Relaxed structures: P4/nmm SrTiN2(001) on P63/mmc MoSe2(0001)

3 cells of SrTiN2(001) on 5 of MoSe2(0001), with [110] along [1-100]; the film is strained by +4.6% and +0.6% in the plane and −1.6% along its normal. The learned potential PET-MAD placed the film on the substrate, for up to three pairs of terminations. DFT then relaxed up to 6 Å on each side of the interface, with the rest of the substrate held and the rest of the film rigid, and the same atoms of each slab alone.

The interface (20 Mo, 36 N, 40 Se, 18 Sr and 18 Ti atoms), relaxed in r2SCAN+rVV10:
132
Lattice="0 5.733 0 -8.2749 -2.8665 0 0 0 60.48" pbc="T T F"
Se -6.615 -1.911 7.074
Se -8.27 0.955 7.074
Se -4.96 0.955 7.074
Se -1.65 0.955 7.074
Se -3.305 3.822 7.074
Mo -8.272 -0.956 8.728
Mo -4.962 -0.956 8.728
Mo -6.617 1.91 8.728
Mo -3.307 1.91 8.728
Mo -1.652 4.777 8.728
Se -6.617 -1.912 10.377
Se -8.273 0.954 10.377
Se -4.963 0.954 10.377
Se -1.653 0.954 10.377
Se -3.308 3.821 10.377
Se -4.965 -0.956 13.662
Se -6.62 1.911 13.662
Se -3.31 1.911 13.662
Se 0 1.911 13.662
Se -1.655 4.777 13.662
Mo -6.62 -1.911 15.321
Mo -4.965 0.956 15.321
Mo -1.655 0.956 15.321
Mo -3.31 3.822 15.321
Mo 0 3.822 15.321
Se -4.965 -0.956 16.981
Se -6.62 1.911 16.981
Se -3.31 1.911 16.981
Se 0 1.911 16.981
Se -1.655 4.777 16.981
Se -6.62 -1.911 20.225
Se -4.965 0.956 20.225
Se -1.655 0.956 20.225
Se -3.31 3.822 20.225
Se 0 3.822 20.225
Mo -4.965 -0.956 21.884
Mo -6.62 1.911 21.884
Mo -3.31 1.911 21.884
Mo 0 1.911 21.884
Mo -1.655 4.777 21.884
Se -6.62 -1.911 23.543
Se -4.965 0.956 23.543
Se -1.655 0.956 23.543
Se -3.31 3.822 23.543
Se 0 3.822 23.543
Se -4.973 -0.948 26.778
Se -6.627 1.921 26.781
Se -3.316 1.914 26.776
Se -0.007 1.917 26.777
Se -1.663 4.779 26.776
Mo -6.628 -1.898 28.436
Mo -4.97 0.963 28.436
Mo -1.661 0.957 28.434
Mo -3.319 3.824 28.435
Mo -0.009 3.827 28.436
Se -4.966 -0.95 30.096
Se -6.628 1.915 30.089
Se -3.307 1.917 30.094
Se -0.016 1.916 30.097
Se -1.669 4.784 30.092
Sr -6.754 -2.318 33.08
Sr -3.997 0.503 33.097
Sr -1.236 3.355 33.101
N -6.754 0.46 33.274
N -1.237 0.511 33.276
N -3.997 3.365 33.275
Ti -6.754 0.494 35.066
Ti -1.236 0.496 35.066
Ti -3.997 3.362 35.066
N -8.133 -0.939 35.724
N -5.376 -0.94 35.724
N -8.134 1.926 35.716
N -5.374 1.925 35.716
N -2.616 1.929 35.721
N -2.617 4.795 35.717
Ti -3.995 0.494 36.348
Ti -6.754 3.36 36.347
Ti -1.238 3.36 36.348
Sr -6.754 0.496 38.235
N -3.995 0.492 38.161
Sr -1.237 0.496 38.235
N -6.754 3.358 38.161
Sr -3.996 3.363 38.235
N -1.237 3.358 38.161
Sr -3.996 0.497 40.727
Sr -6.755 3.363 40.727
Sr -1.238 3.363 40.727
N -6.753 0.491 40.802
N -1.237 0.491 40.802
N -3.995 3.358 40.802
Ti -6.755 0.492 42.62
Ti -1.238 0.492 42.62
Ti -3.997 3.359 42.62
N -8.133 -0.941 43.265
N -5.375 -0.942 43.266
N -8.133 1.925 43.266
N -5.375 1.925 43.265
N -2.617 1.925 43.266
N -2.616 4.792 43.265
Ti -3.996 0.494 43.911
Ti -6.755 3.36 43.911
Ti -1.238 3.36 43.911
N -3.995 0.492 45.727
N -6.754 3.358 45.727
N -1.237 3.358 45.727
Sr -6.754 0.496 45.801
Sr -1.237 0.496 45.801
Sr -3.996 3.363 45.801
Sr -3.996 0.497 48.293
Sr -6.755 3.363 48.293
Sr -1.238 3.363 48.293
N -6.753 0.491 48.369
N -1.237 0.491 48.369
N -3.995 3.358 48.369
Ti -6.754 0.494 50.186
Ti -1.238 0.494 50.186
Ti -3.996 3.36 50.186
N -8.135 -0.939 50.827
N -5.378 -0.94 50.825
N -8.136 1.927 50.825
N -5.377 1.928 50.827
N -2.62 1.927 50.825
N -2.619 4.794 50.827
Ti -3.997 0.496 51.465
Ti -6.755 3.362 51.465
Ti -1.238 3.362 51.465
N -3.996 0.489 53.271
N -6.754 3.355 53.271
N -1.238 3.355 53.271
Sr -6.75 0.505 53.38
Sr -1.234 0.505 53.38
Sr -3.992 3.371 53.38

The strained slab of P4/nmm SrTiN2(001) alone (36 N, 18 Sr and 18 Ti atoms), relaxed in r2SCAN+rVV10:
72
Lattice="0 5.733 0 -8.2749 -2.8665 0 0 0 33.6" pbc="T T F"
Sr -3.997 0.512 6.71
Sr -6.754 3.38 6.71
Sr -1.238 3.38 6.709
N -6.752 0.5 6.796
N -1.235 0.5 6.796
N -3.994 3.367 6.796
Ti -6.753 0.501 8.594
Ti -1.236 0.501 8.594
Ti -3.994 3.367 8.594
N -8.131 -0.935 9.24
N -5.374 -0.935 9.24
N -8.132 1.932 9.241
N -5.373 1.931 9.241
N -2.616 1.931 9.24
N -2.615 4.798 9.24
Ti -3.994 0.497 9.889
Ti -6.753 3.363 9.889
Ti -1.236 3.363 9.889
N -3.994 0.493 11.698
N -6.752 3.36 11.698
N -1.236 3.36 11.698
Sr -6.753 0.497 11.772
Sr -1.236 0.497 11.772
Sr -3.994 3.364 11.772
N -6.752 0.493 14.339
Sr -3.995 0.498 14.264
N -1.235 0.493 14.339
Sr -6.753 3.364 14.264
N -3.994 3.359 14.339
Sr -1.237 3.364 14.264
Ti -6.754 0.493 16.157
Ti -1.237 0.493 16.157
Ti -3.995 3.36 16.157
N -8.132 -0.94 16.802
N -5.374 -0.94 16.803
N -8.132 1.926 16.803
N -5.373 1.927 16.802
N -2.615 1.926 16.803
N -2.615 4.793 16.802
Ti -3.995 0.495 17.448
Ti -6.753 3.361 17.448
Ti -1.237 3.361 17.448
Sr -6.753 0.497 19.338
N -3.994 0.493 19.264
Sr -1.236 0.497 19.338
N -6.752 3.36 19.264
Sr -3.994 3.364 19.338
N -1.236 3.36 19.264
Sr -3.995 0.498 21.83
Sr -6.753 3.364 21.83
Sr -1.237 3.364 21.83
N -6.752 0.493 21.905
N -1.235 0.493 21.905
N -3.994 3.359 21.905
Ti -6.753 0.495 23.723
Ti -1.236 0.495 23.723
Ti -3.994 3.361 23.723
N -8.134 -0.938 24.363
N -5.377 -0.938 24.362
N -8.135 1.928 24.362
N -5.376 1.929 24.363
N -2.618 1.928 24.362
N -2.618 4.795 24.363
Ti -3.995 0.497 25.002
Ti -6.754 3.363 25.002
Ti -1.237 3.363 25.002
N -3.995 0.49 26.808
N -6.753 3.356 26.808
N -1.236 3.356 26.808
Sr -6.749 0.506 26.917
Sr -1.232 0.506 26.917
Sr -3.991 3.373 26.917
